Relaxed structures from a DFT study of Sc on Mo's site in free-standing monolayer 2H-MoTe2

They can include metastable forms and reference structures, such as a clean host or a free molecule. Learned potentials proposed many of the starting structures, and made any amorphous part.

A slab (Mo35ScTe72, charge -2, net moment 1 μB), relaxed in r2SCAN+rVV10:
108
Lattice="21.2375 0 0 -10.6187 18.3922 0 0 0 20" pbc="T T F"
Te -8.762 17.321 8.143
Te 3.533 2.035 8.218
Te 7.081 2.038 8.213
Te 10.622 2.04 8.206
Te 14.172 2.033 8.207
Te 0.01 2.162 8.169
Te 5.305 5.111 8.212
Te 8.85 5.107 8.208
Te 12.399 5.104 8.216
Te 15.945 5.103 8.207
Te -1.769 5.185 8.16
Te 1.779 5.156 8.2
Te -3.538 8.191 8.21
Te 0.005 8.199 8.206
Te 3.541 8.192 8.196
Te 7.078 8.176 8.211
Te 10.621 8.174 8.208
Te 14.164 8.174 8.206
Te -5.297 11.238 8.199
Te -1.766 11.246 8.199
Te 1.764 11.244 8.203
Te 5.295 11.231 8.196
Te 8.845 11.243 8.212
Te 12.395 11.242 8.213
Te -7.056 14.285 8.199
Te -3.529 14.299 8.207
Te -0.003 14.299 8.199
Te 3.522 14.289 8.206
Te 7.045 14.275 8.202
Te 10.623 14.314 8.216
Te 5.245 17.333 8.16
Te 8.753 17.306 8.169
Te -5.279 17.36 8.198
Te -1.761 17.361 8.199
Te 1.757 17.361 8.209
Te 17.754 2.012 8.273
Mo 12.397 3.05 10
Mo 1.812 3.149 10
Mo 5.312 3.065 10
Mo 8.858 3.064 10
Mo 15.927 3.066 10
Mo -1.732 3.237 10
Mo -3.527 6.149 10
Mo 7.081 6.131 10
Mo 10.621 6.13 10
Mo 14.177 6.132 10
Mo -0.014 6.165 10
Mo 3.542 6.175 10
Mo -5.308 9.204 10
Mo -1.764 9.217 10
Mo 1.777 9.211 10
Mo 5.3 9.202 10
Mo 8.851 9.195 10
Mo 12.395 9.189 10
Mo -7.049 12.247 10
Mo 3.531 12.249 10
Mo 7.044 12.238 9.999
Mo -3.528 12.253 10
Mo -0.004 12.264 10
Mo 10.62 12.261 10
Mo -8.805 15.27 10
Mo -5.29 15.317 10
Mo -1.757 15.322 10
Mo 1.755 15.312 10
Mo 5.273 15.323 10
Mo 8.803 15.252 9.999
Mo 6.952 18.274 10
Sc -10.591 18.379 10.001
Mo -7.007 18.379 10
Mo -3.511 18.374 10
Mo -0.005 18.388 10
Mo 3.531 18.374 10
Te 17.754 2.012 11.727
Te 3.532 2.036 11.781
Te 7.081 2.038 11.787
Te 10.623 2.04 11.793
Te 14.172 2.033 11.793
Te 0.01 2.162 11.831
Te 5.305 5.111 11.787
Te 8.85 5.107 11.791
Te 12.399 5.104 11.784
Te 15.945 5.103 11.792
Te -1.769 5.186 11.84
Te 1.779 5.156 11.799
Te -3.538 8.191 11.79
Te 0.005 8.199 11.793
Te 3.541 8.192 11.803
Te 7.078 8.176 11.788
Te 10.621 8.174 11.791
Te 14.164 8.174 11.793
Te -5.297 11.238 11.8
Te -1.766 11.246 11.8
Te 1.764 11.244 11.796
Te 5.295 11.231 11.803
Te 8.845 11.243 11.788
Te 12.395 11.242 11.786
Te -7.056 14.285 11.8
Te -3.529 14.299 11.792
Te -0.003 14.299 11.8
Te 3.522 14.289 11.793
Te 7.046 14.275 11.797
Te 10.622 14.315 11.783
Te 5.244 17.333 11.839
Te 8.753 17.305 11.831
Te -5.278 17.36 11.801
Te -1.761 17.361 11.8
Te 1.757 17.361 11.79
Te -8.761 17.32 11.857

A slab (Mo35ScTe72, charge -2, net moment 3 μB), relaxed in r2SCAN+rVV10:
108
Lattice="21.2375 0 0 -10.6187 18.3922 0 0 0 20" pbc="T T F"
Te -1.77 5.203 8.148
Te -6.995 14.254 8.146
Te 3.525 2.033 8.225
Te 7.08 2.036 8.215
Te 10.622 2.042 8.208
Te 14.171 2.032 8.208
Te 0.001 2.172 8.165
Te 5.305 5.11 8.215
Te 8.852 5.108 8.207
Te 12.399 5.104 8.218
Te 15.944 5.106 8.21
Te 1.777 5.16 8.2
Te -3.536 8.19 8.209
Te 0.008 8.203 8.207
Te 3.541 8.189 8.195
Te 7.081 8.174 8.207
Te 10.622 8.182 8.217
Te 14.163 8.174 8.205
Te -5.291 11.23 8.208
Te -1.761 11.242 8.196
Te 1.761 11.24 8.198
Te 5.295 11.225 8.207
Te 8.847 11.253 8.206
Te 12.397 11.251 8.208
Te -3.509 14.294 8.207
Te -0.002 14.294 8.198
Te 3.504 14.283 8.204
Te 6.994 14.253 8.153
Te -8.736 17.304 8.166
Te -5.26 17.348 8.199
Te 5.224 17.32 8.154
Te 8.736 17.303 8.178
Te -1.754 17.361 8.195
Te 1.752 17.362 8.209
Te 17.753 2.011 8.285
Te 10.619 14.366 8.283
Sc 0.028 0.014 9.999
Mo 12.396 3.049 10.001
Mo 5.31 3.064 10
Mo 8.857 3.066 10
Mo 15.917 3.072 10.002
Mo 1.797 3.156 10
Mo -1.739 3.277 10.001
Mo 7.085 6.133 10
Mo 10.621 6.13 10.001
Mo 14.175 6.137 10.001
Mo -3.526 6.153 10.001
Mo -0.012 6.172 10
Mo 3.54 6.175 10
Mo -5.308 9.195 10.001
Mo -1.763 9.219 10.001
Mo 1.781 9.214 10
Mo 5.304 9.189 9.999
Mo 8.84 9.208 10
Mo 12.404 9.203 10.001
Mo 3.519 12.247 9.999
Mo 10.621 12.245 10
Mo -7.05 12.259 10
Mo -3.515 12.252 10
Mo -0.002 12.258 10
Mo 7.053 12.256 9.999
Mo -8.647 15.243 9.999
Mo 8.652 15.248 9.999
Mo -5.278 15.292 10
Mo -1.746 15.325 10
Mo 1.749 15.312 10
Mo 5.262 15.297 9.999
Mo 6.915 18.258 10
Mo -6.985 18.368 9.999
Mo -3.499 18.367 10
Mo -0.007 18.388 10
Mo 3.524 18.369 10
Te 17.753 2.01 11.717
Te 10.619 14.366 11.715
Te 3.525 2.033 11.774
Te 7.08 2.035 11.785
Te 10.621 2.041 11.793
Te 14.17 2.031 11.794
Te 0.002 2.17 11.835
Te 5.305 5.11 11.785
Te 8.851 5.108 11.793
Te 12.398 5.104 11.785
Te 15.944 5.106 11.794
Te 1.778 5.159 11.8
Te -3.536 8.191 11.793
Te 0.009 8.203 11.794
Te 3.541 8.19 11.804
Te 7.08 8.174 11.792
Te 10.621 8.182 11.784
Te 14.163 8.175 11.798
Te -5.291 11.231 11.792
Te -1.761 11.243 11.804
Te 1.762 11.24 11.801
Te 5.295 11.225 11.791
Te 8.846 11.253 11.792
Te 12.396 11.252 11.792
Te -3.509 14.295 11.793
Te -0.002 14.294 11.801
Te 3.505 14.282 11.795
Te 6.994 14.253 11.845
Te -8.737 17.304 11.833
Te -5.26 17.348 11.8
Te 5.224 17.319 11.846
Te 8.737 17.303 11.821
Te -1.754 17.361 11.805
Te 1.752 17.361 11.791
Te -1.769 5.203 11.854
Te -6.996 14.255 11.853

A slab (Mo35ScTe72, charge -2, net moment 1 μB), relaxed in HSE06:
108
Lattice="21.0747 0 0 -10.5374 18.2512 0 0 0 20" pbc="T T F"
Te -8.682 17.181 8.15
Te 3.501 2.018 8.239
Te 7.025 2.02 8.22
Te 10.538 2.026 8.212
Te 14.058 2.018 8.212
Te 0.003 2.154 8.175
Te 1.76 5.128 8.199
Te 5.26 5.073 8.218
Te 8.779 5.069 8.216
Te 12.3 5.066 8.223
Te 15.819 5.068 8.213
Te -1.759 5.155 8.158
Te -3.513 8.129 8.217
Te 0.003 8.141 8.212
Te 3.512 8.13 8.204
Te 7.022 8.114 8.217
Te 10.537 8.115 8.215
Te 14.052 8.112 8.212
Te -5.254 11.149 8.205
Te 5.252 11.144 8.204
Te -1.751 11.159 8.205
Te 1.749 11.158 8.209
Te 8.774 11.16 8.218
Te 12.301 11.158 8.221
Te -6.983 14.168 8.194
Te -3.494 14.185 8.215
Te -0.003 14.189 8.204
Te 3.489 14.178 8.212
Te 6.976 14.163 8.199
Te 10.54 14.212 8.239
Te -5.224 17.216 8.194
Te -1.745 17.228 8.205
Te 1.741 17.229 8.217
Te 5.193 17.197 8.159
Te 8.673 17.172 8.174
Te 17.612 1.999 8.289
Mo 10.53 -0.001 9.999
Mo 5.275 3.047 9.999
Mo 8.788 3.04 9.999
Mo 12.298 3.026 9.999
Mo 15.791 3.05 9.999
Mo -1.721 3.235 10
Mo 1.783 3.152 10
Mo -3.501 6.102 9.999
Mo -0.018 6.125 9.999
Mo 3.51 6.127 9.999
Mo 7.023 6.085 9.999
Mo 10.536 6.085 9.999
Mo 14.066 6.089 9.999
Mo -5.27 9.133 9.999
Mo -1.752 9.149 9.999
Mo 1.762 9.142 9.999
Mo 5.259 9.132 9.999
Mo 8.779 9.127 9.999
Mo 12.299 9.121 9.999
Mo 6.986 12.148 9.999
Mo -6.989 12.154 9.999
Mo -3.499 12.155 9.999
Mo -0.004 12.17 9.999
Mo 3.501 12.155 9.999
Mo 10.536 12.16 9.999
Mo -8.696 15.143 9.999
Mo 8.698 15.132 9.999
Mo -5.24 15.193 9.999
Mo -1.738 15.204 9.999
Mo 1.738 15.194 9.999
Mo 5.224 15.204 9.999
Mo 6.875 18.124 9.999
Sc -10.518 18.238 10.001
Mo -6.925 18.212 10
Mo -3.482 18.228 9.999
Mo 3.501 18.233 9.999
Te 17.612 1.999 11.709
Te 3.501 2.018 11.76
Te 7.025 2.02 11.778
Te 10.538 2.026 11.786
Te 14.058 2.018 11.786
Te 0.003 2.155 11.825
Te 1.76 5.129 11.8
Te 5.26 5.073 11.781
Te 8.779 5.069 11.783
Te 12.3 5.066 11.775
Te 15.819 5.068 11.785
Te -1.759 5.155 11.84
Te -3.513 8.129 11.781
Te 0.003 8.141 11.786
Te 3.512 8.131 11.794
Te 7.022 8.114 11.781
Te 10.537 8.115 11.783
Te 14.052 8.112 11.786
Te -5.254 11.149 11.793
Te 5.252 11.144 11.794
Te -1.751 11.159 11.793
Te 1.749 11.158 11.789
Te 8.774 11.16 11.781
Te 12.301 11.158 11.778
Te -6.983 14.168 11.805
Te -3.494 14.185 11.783
Te -0.003 14.189 11.794
Te 3.488 14.178 11.786
Te 6.975 14.163 11.8
Te 10.54 14.212 11.76
Te -5.223 17.216 11.805
Te -1.745 17.228 11.793
Te 1.741 17.229 11.781
Te 5.193 17.197 11.84
Te 8.672 17.171 11.826
Te -8.681 17.18 11.85

A slab (Mo35ScTe72, charge -2, net moment 3 μB), relaxed in HSE06:
108
Lattice="21.0747 0 0 -10.5374 18.2512 0 0 0 20" pbc="T T F"
Te -1.758 5.171 8.146
Te -6.939 14.142 8.148
Te 3.499 2.019 8.231
Te 7.024 2.022 8.223
Te 10.537 2.027 8.213
Te 14.059 2.017 8.213
Te 0 2.163 8.172
Te 1.761 5.121 8.21
Te 5.264 5.073 8.222
Te 8.782 5.07 8.213
Te 12.302 5.066 8.223
Te 15.82 5.07 8.214
Te -3.511 8.131 8.214
Te 0.006 8.143 8.212
Te 3.512 8.127 8.201
Te 7.024 8.112 8.214
Te 10.538 8.12 8.223
Te 14.052 8.113 8.208
Te -5.252 11.145 8.215
Te 5.251 11.138 8.216
Te -1.75 11.158 8.201
Te 1.745 11.155 8.205
Te 8.777 11.166 8.214
Te 12.301 11.165 8.215
Te 6.933 14.14 8.157
Te -3.483 14.186 8.213
Te -0.005 14.186 8.205
Te 3.472 14.172 8.21
Te -8.666 17.168 8.173
Te -5.223 17.216 8.211
Te -1.744 17.229 8.201
Te 1.734 17.23 8.215
Te 5.176 17.185 8.157
Te 8.658 17.166 8.187
Te 17.615 1.997 8.296
Te 10.537 14.255 8.298
Sc 0.023 0.015 10.005
Mo 5.267 3.042 10.001
Mo 8.787 3.046 9.999
Mo 12.298 3.026 9.999
Mo 1.79 3.132 10.001
Mo 15.788 3.054 9.999
Mo -1.729 3.273 10
Mo -3.5 6.109 9.998
Mo -0.017 6.131 9.999
Mo 3.513 6.13 9.999
Mo 7.031 6.087 10
Mo 10.537 6.083 9.999
Mo 14.064 6.093 9.998
Mo 1.766 9.144 9.999
Mo 5.261 9.117 9.999
Mo 8.769 9.137 10
Mo 12.309 9.132 9.999
Mo 15.804 9.125 9.998
Mo -1.751 9.152 9.998
Mo 10.539 12.145 10.001
Mo -6.996 12.165 10
Mo -3.488 12.159 9.999
Mo -0.005 12.165 9.999
Mo 3.488 12.154 9.999
Mo 6.995 12.16 10
Mo -8.568 15.116 10.002
Mo 8.572 15.123 10.002
Mo -5.238 15.171 10.001
Mo -1.735 15.209 9.999
Mo 1.732 15.195 9.999
Mo 5.213 15.177 10
Mo 6.846 18.114 10.001
Mo -6.932 18.234 10.002
Mo -3.472 18.228 10
Mo -0.012 18.249 9.999
Mo 3.491 18.229 9.999
Te 17.614 1.998 11.704
Te 10.536 14.255 11.705
Te 3.499 2.02 11.771
Te 7.025 2.022 11.777
Te 10.537 2.027 11.785
Te 14.058 2.017 11.785
Te -0.001 2.167 11.832
Te 1.761 5.123 11.79
Te 5.264 5.074 11.778
Te 8.783 5.071 11.786
Te 12.302 5.066 11.774
Te 15.82 5.071 11.783
Te -3.511 8.131 11.782
Te 0.006 8.144 11.785
Te 3.511 8.128 11.797
Te 7.024 8.111 11.786
Te 10.539 8.12 11.775
Te 14.053 8.113 11.789
Te -5.251 11.144 11.783
Te 5.25 11.137 11.783
Te -1.749 11.157 11.796
Te 1.745 11.154 11.793
Te 8.776 11.166 11.786
Te 12.302 11.164 11.785
Te 6.932 14.14 11.843
Te -3.482 14.185 11.786
Te -0.005 14.185 11.793
Te 3.471 14.172 11.789
Te -8.664 17.167 11.834
Te -5.221 17.215 11.791
Te -1.743 17.229 11.798
Te 1.733 17.23 11.783
Te 5.174 17.185 11.843
Te 8.655 17.164 11.818
Te -1.759 5.173 11.852
Te -6.937 14.141 11.854

A slab (Mo35ScTe72, charge -2, net moment 1 μB), relaxed in HSE06:
108
Lattice="21.0747 0 0 -10.5374 18.2512 0 0 0 20" pbc="T T F"
Te 3.499 2.022 8.239
Te 7.024 2.018 8.22
Te 10.537 2.024 8.218
Te 14.051 2.018 8.219
Te 17.577 2.022 8.24
Te 0.001 2.142 8.151
Te -1.759 5.119 8.195
Te 1.761 5.119 8.195
Te 5.262 5.074 8.221
Te 8.779 5.068 8.216
Te 12.296 5.068 8.217
Te 15.813 5.073 8.221
Te -3.51 8.126 8.207
Te 0 8.131 8.215
Te 3.51 8.125 8.207
Te 7.023 8.113 8.213
Te 10.537 8.119 8.224
Te 14.051 8.113 8.212
Te -5.254 11.144 8.218
Te 5.253 11.143 8.217
Te -1.749 11.153 8.205
Te 1.748 11.153 8.206
Te 8.776 11.165 8.214
Te 12.298 11.166 8.214
Te -6.952 14.15 8.158
Te 6.951 14.149 8.159
Te -3.486 14.182 8.213
Te 0 14.185 8.21
Te 3.485 14.182 8.213
Te -8.668 17.176 8.175
Te -5.215 17.211 8.2
Te -1.74 17.226 8.204
Te 1.739 17.226 8.204
Te 5.214 17.209 8.201
Te 8.668 17.175 8.175
Te 10.538 14.253 8.29
Sc 0 0.021 10
Mo 5.275 3.046 10
Mo 8.782 3.039 10
Mo 12.293 3.038 10
Mo 15.799 3.045 10
Mo -1.772 3.148 10
Mo 1.774 3.147 10
Mo -3.507 6.12 10
Mo 0.001 6.116 10
Mo 3.508 6.12 10
Mo 7.027 6.09 10
Mo 10.538 6.082 10
Mo 14.048 6.091 10
Mo -5.265 9.12 10
Mo -1.76 9.143 10
Mo 1.759 9.142 10
Mo 5.264 9.119 10
Mo 8.769 9.137 10
Mo 12.306 9.137 10
Mo -7.003 12.167 10
Mo -3.49 12.158 10
Mo -0.001 12.161 10
Mo 3.49 12.158 10
Mo 7.002 12.166 10
Mo 10.537 12.151 10
Mo -8.595 15.141 10
Mo 8.596 15.141 10
Mo -5.242 15.172 10
Mo -1.739 15.205 10
Mo 1.739 15.204 10
Mo 5.241 15.17 10
Mo -6.915 18.219 10
Mo -3.474 18.226 10
Mo 0 18.239 10
Mo 3.474 18.226 10
Mo 6.915 18.219 10
Te 10.538 14.253 11.71
Te 3.498 2.022 11.761
Te 7.024 2.018 11.78
Te 10.537 2.024 11.782
Te 14.051 2.018 11.781
Te 17.577 2.022 11.76
Te 0.001 2.142 11.849
Te -1.759 5.119 11.805
Te 1.761 5.118 11.805
Te 5.262 5.074 11.78
Te 8.779 5.068 11.784
Te 12.296 5.068 11.783
Te 15.813 5.073 11.779
Te -3.51 8.126 11.793
Te 0 8.131 11.785
Te 3.51 8.125 11.794
Te 7.024 8.113 11.787
Te 10.537 8.119 11.776
Te 14.051 8.113 11.788
Te -5.254 11.144 11.782
Te 5.253 11.143 11.783
Te -1.749 11.153 11.795
Te 1.748 11.153 11.794
Te 8.776 11.166 11.786
Te 12.298 11.166 11.786
Te -6.952 14.15 11.842
Te 6.951 14.149 11.841
Te -3.486 14.182 11.787
Te 0 14.185 11.79
Te 3.485 14.182 11.787
Te -8.668 17.176 11.825
Te -5.215 17.21 11.8
Te -1.739 17.226 11.796
Te 1.739 17.226 11.796
Te 5.214 17.21 11.799
Te 8.668 17.175 11.825

A slab (Mo35ScTe72, net moment 3 μB), relaxed in HSE06:
108
Lattice="21.0747 0 0 -10.5374 18.2512 0 0 0 20" pbc="T T F"
Te 3.499 2.02 8.248
Te 7.029 2.024 8.214
Te 10.537 2.031 8.208
Te 14.045 2.026 8.212
Te 17.576 2.022 8.249
Te -0.001 2.174 8.181
Te -1.767 5.143 8.176
Te 1.767 5.142 8.177
Te 5.266 5.075 8.213
Te 8.779 5.07 8.215
Te 12.292 5.07 8.215
Te 15.806 5.076 8.213
Te -3.517 8.128 8.208
Te 0.001 8.133 8.217
Te 3.518 8.128 8.208
Te 7.027 8.111 8.209
Te 10.536 8.113 8.215
Te 14.047 8.111 8.207
Te -5.256 11.141 8.208
Te 5.258 11.142 8.21
Te -1.75 11.156 8.205
Te 1.752 11.157 8.206
Te 8.776 11.153 8.213
Te 12.299 11.152 8.214
Te -6.966 14.149 8.176
Te -3.492 14.185 8.218
Te 0.002 14.19 8.206
Te 3.496 14.185 8.216
Te 6.968 14.151 8.176
Te 10.539 14.212 8.25
Te -8.654 17.163 8.18
Te -5.199 17.21 8.177
Te -1.738 17.234 8.208
Te 1.741 17.234 8.209
Te 5.201 17.212 8.176
Te 8.657 17.166 8.18
Sc 0 -0.002 10.001
Mo 10.537 0.007 10
Mo 5.281 3.049 10
Mo 8.784 3.038 10
Mo 12.289 3.038 9.999
Mo 15.791 3.05 9.999
Mo -1.773 3.191 10
Mo 1.773 3.189 10
Mo -3.511 6.109 9.999
Mo -0.001 6.1 10
Mo 3.51 6.109 10
Mo 7.021 6.09 10
Mo 10.535 6.084 10
Mo 14.051 6.091 9.999
Mo -1.762 9.141 10
Mo 1.763 9.141 10
Mo 5.273 9.123 10
Mo 8.774 9.126 10
Mo 12.3 9.124 10
Mo 15.8 9.122 9.999
Mo -7.001 12.156 10
Mo -3.501 12.154 10
Mo 0 12.168 10
Mo 3.503 12.157 10
Mo 7.004 12.158 10
Mo 10.537 12.152 10
Mo -8.658 15.12 10
Mo 8.662 15.122 10
Mo -5.253 15.201 10
Mo -1.738 15.208 10
Mo 1.742 15.207 10
Mo 5.254 15.202 10
Mo -6.887 18.192 10
Mo -3.49 18.236 10
Mo 3.493 18.24 10
Mo 6.888 18.193 10
Te 3.499 2.02 11.752
Te 7.029 2.024 11.786
Te 10.537 2.031 11.791
Te 14.044 2.026 11.787
Te 17.575 2.022 11.751
Te -0.001 2.175 11.82
Te -1.768 5.144 11.824
Te 1.767 5.142 11.823
Te 5.267 5.075 11.787
Te 8.779 5.07 11.785
Te 12.293 5.07 11.784
Te 15.805 5.076 11.786
Te -3.517 8.128 11.79
Te 0.001 8.133 11.782
Te 3.518 8.128 11.792
Te 7.027 8.111 11.791
Te 10.536 8.113 11.784
Te 14.047 8.111 11.792
Te -5.256 11.14 11.791
Te 5.258 11.142 11.791
Te -1.75 11.156 11.794
Te 1.752 11.157 11.794
Te 8.776 11.152 11.788
Te 12.299 11.152 11.786
Te -6.965 14.148 11.824
Te -3.492 14.184 11.782
Te 0.002 14.19 11.794
Te 3.495 14.185 11.784
Te 6.968 14.151 11.824
Te 10.539 14.212 11.751
Te -8.653 17.163 11.821
Te -5.199 17.21 11.823
Te -1.738 17.234 11.792
Te 1.741 17.234 11.79
Te 5.201 17.212 11.824
Te 8.656 17.166 11.82

A slab (Mo35ScTe72, charge -1, net moment 2 μB), relaxed in HSE06:
108
Lattice="21.0747 0 0 -10.5374 18.2512 0 0 0 20" pbc="T T F"
Te 7.022 2.022 8.214
Te 10.537 2.028 8.208
Te 14.05 2.023 8.215
Te 0.004 2.178 8.186
Te 5.259 5.072 8.212
Te 8.776 5.067 8.22
Te 12.296 5.067 8.219
Te 15.814 5.071 8.213
Te -1.763 5.153 8.174
Te 1.765 5.161 8.166
Te -3.517 8.131 8.211
Te 0 8.144 8.213
Te 3.517 8.134 8.212
Te 7.024 8.111 8.214
Te 10.537 8.107 8.21
Te 14.051 8.11 8.214
Te -5.255 11.144 8.2
Te 5.256 11.147 8.2
Te 8.776 11.148 8.219
Te 12.299 11.147 8.22
Te -1.751 11.16 8.209
Te 1.752 11.162 8.208
Te -6.994 14.163 8.215
Te -3.496 14.181 8.215
Te 0.001 14.191 8.203
Te 3.497 14.183 8.214
Te 6.996 14.165 8.216
Te 10.539 14.185 8.208
Te -8.67 17.167 8.167
Te -5.199 17.204 8.165
Te -1.743 17.231 8.215
Te 1.743 17.231 8.213
Te 5.203 17.209 8.174
Te 8.675 17.172 8.172
Te 3.479 2.002 8.273
Te 17.59 2.006 8.262
Mo 10.538 0.006 10
Mo 8.784 3.03 10
Mo 12.289 3.033 10
Mo 15.797 3.048 10
Mo 5.281 3.051 10
Mo -1.763 3.211 10
Mo 1.755 3.23 10
Mo -3.51 6.112 10
Mo 0.003 6.121 10
Mo 3.509 6.114 10
Mo 7.012 6.085 10
Mo 10.537 6.084 10
Mo 14.06 6.083 10
Mo -5.268 9.133 10
Mo -1.759 9.144 10
Mo 1.758 9.146 10
Mo 5.269 9.136 10
Mo 8.783 9.115 10
Mo 12.291 9.114 10
Mo -6.99 12.137 10
Mo 6.991 12.138 10
Mo -3.507 12.154 10
Mo 0.001 12.174 10
Mo 3.508 12.156 10
Mo 10.537 12.163 10
Mo 8.761 15.13 10
Mo 12.319 15.126 10
Mo -5.234 15.213 10
Mo -1.74 15.198 10
Mo 1.741 15.199 10
Mo 5.235 15.214 10
Mo -6.892 18.142 10
Sc -10.525 18.238 9.999
Mo -3.502 18.236 10
Mo 3.497 18.238 10
Mo 6.907 18.158 10
Te 3.48 2.002 11.726
Te 17.59 2.005 11.737
Te 7.022 2.022 11.785
Te 10.537 2.028 11.792
Te 14.05 2.023 11.785
Te 0.005 2.178 11.814
Te 5.259 5.072 11.788
Te 8.776 5.067 11.78
Te 12.296 5.067 11.781
Te 15.814 5.071 11.787
Te -1.762 5.153 11.826
Te 1.764 5.161 11.833
Te -3.516 8.131 11.789
Te 0 8.144 11.786
Te 3.517 8.134 11.788
Te 7.024 8.111 11.786
Te 10.537 8.107 11.79
Te 14.051 8.11 11.785
Te -5.255 11.144 11.8
Te 5.256 11.147 11.8
Te 8.776 11.148 11.78
Te 12.299 11.147 11.78
Te -1.751 11.16 11.791
Te 1.752 11.162 11.791
Te -6.994 14.163 11.785
Te -3.496 14.181 11.785
Te 0.001 14.19 11.796
Te 3.497 14.183 11.785
Te 6.996 14.165 11.783
Te 10.539 14.185 11.791
Te -8.67 17.167 11.833
Te -5.199 17.204 11.835
Te -1.743 17.231 11.785
Te 1.743 17.231 11.786
Te 5.203 17.209 11.825
Te 8.675 17.172 11.827

A slab (Mo35ScTe72, charge +1, net moment 2 μB), relaxed in rev-vdW-DF2:
108
Lattice="21.2289 0 0 -10.6145 18.3848 0 0 0 20" pbc="T T F"
Te -1.779 5.179 8.141
Te 5.238 17.336 8.141
Te 3.532 2.042 8.2
Te 7.083 2.042 8.189
Te 10.615 2.048 8.179
Te 14.156 2.04 8.189
Te 17.724 2.024 8.226
Te 0 2.177 8.168
Te 5.308 5.111 8.191
Te 8.846 5.108 8.189
Te 12.386 5.106 8.194
Te 15.926 5.106 8.19
Te 1.781 5.167 8.161
Te -3.545 8.182 8.191
Te 0.001 8.188 8.197
Te 3.545 8.185 8.184
Te 7.081 8.169 8.18
Te 10.614 8.171 8.189
Te 14.149 8.168 8.179
Te -5.3 11.225 8.185
Te -1.766 11.24 8.18
Te 1.763 11.238 8.182
Te 5.298 11.221 8.183
Te 8.843 11.233 8.191
Te 12.388 11.23 8.189
Te -7.041 14.264 8.167
Te -3.527 14.293 8.194
Te -0.003 14.295 8.18
Te 3.523 14.289 8.197
Te 7.029 14.258 8.161
Te 10.612 14.306 8.2
Te -8.753 17.31 8.155
Te 8.727 17.296 8.168
Te -5.259 17.351 8.167
Te -1.757 17.362 8.185
Te 1.755 17.364 8.191
Mo 10.612 0.016 10
Mo 5.313 3.063 10
Mo 8.854 3.062 10
Mo 12.383 3.052 10
Mo 15.924 3.062 10
Mo -1.778 3.225 10
Mo 1.815 3.18 10
Mo -3.528 6.131 10
Mo -0.01 6.128 10
Mo 3.538 6.149 10
Mo 7.076 6.135 10
Mo 10.613 6.129 10
Mo 14.163 6.135 10
Mo -1.775 9.21 10
Mo 1.778 9.205 10
Mo 5.319 9.185 9.999
Mo 8.839 9.19 9.999
Mo 12.39 9.187 10
Mo 15.907 9.187 10
Mo -7.063 12.246 10
Mo -3.531 12.245 10
Mo 3.531 12.241 10
Mo 7.057 12.245 9.999
Mo -0.003 12.258 10
Mo 10.618 12.253 10
Mo 8.766 15.223 9.999
Mo -8.78 15.252 10
Mo -5.304 15.319 10
Mo -1.756 15.32 10
Mo 1.751 15.317 10
Mo 5.301 15.329 10
Mo 6.932 18.312 10
Sc -10.613 18.382 10
Mo -6.984 18.363 10
Mo -3.523 18.379 10
Mo 3.54 18.375 10
Te 3.532 2.042 11.8
Te 7.084 2.042 11.81
Te 10.615 2.048 11.821
Te 14.155 2.039 11.811
Te 17.724 2.024 11.775
Te 0 2.177 11.832
Te 5.309 5.111 11.808
Te 8.846 5.108 11.81
Te 12.385 5.106 11.805
Te 15.926 5.107 11.811
Te 1.781 5.167 11.838
Te -3.545 8.183 11.808
Te 0.001 8.188 11.803
Te 3.545 8.185 11.815
Te 7.081 8.169 11.819
Te 10.614 8.171 11.81
Te 14.149 8.168 11.821
Te -5.3 11.225 11.814
Te -1.766 11.24 11.819
Te 1.763 11.238 11.817
Te 5.298 11.221 11.815
Te 8.842 11.233 11.808
Te 12.388 11.23 11.81
Te -7.041 14.264 11.832
Te -3.527 14.293 11.806
Te -0.003 14.294 11.819
Te 3.523 14.289 11.803
Te 7.029 14.258 11.838
Te 10.612 14.306 11.799
Te -8.752 17.31 11.845
Te 8.727 17.295 11.832
Te -5.259 17.351 11.832
Te -1.757 17.362 11.814
Te 1.755 17.363 11.808
Te -1.779 5.18 11.859
Te 5.238 17.335 11.859
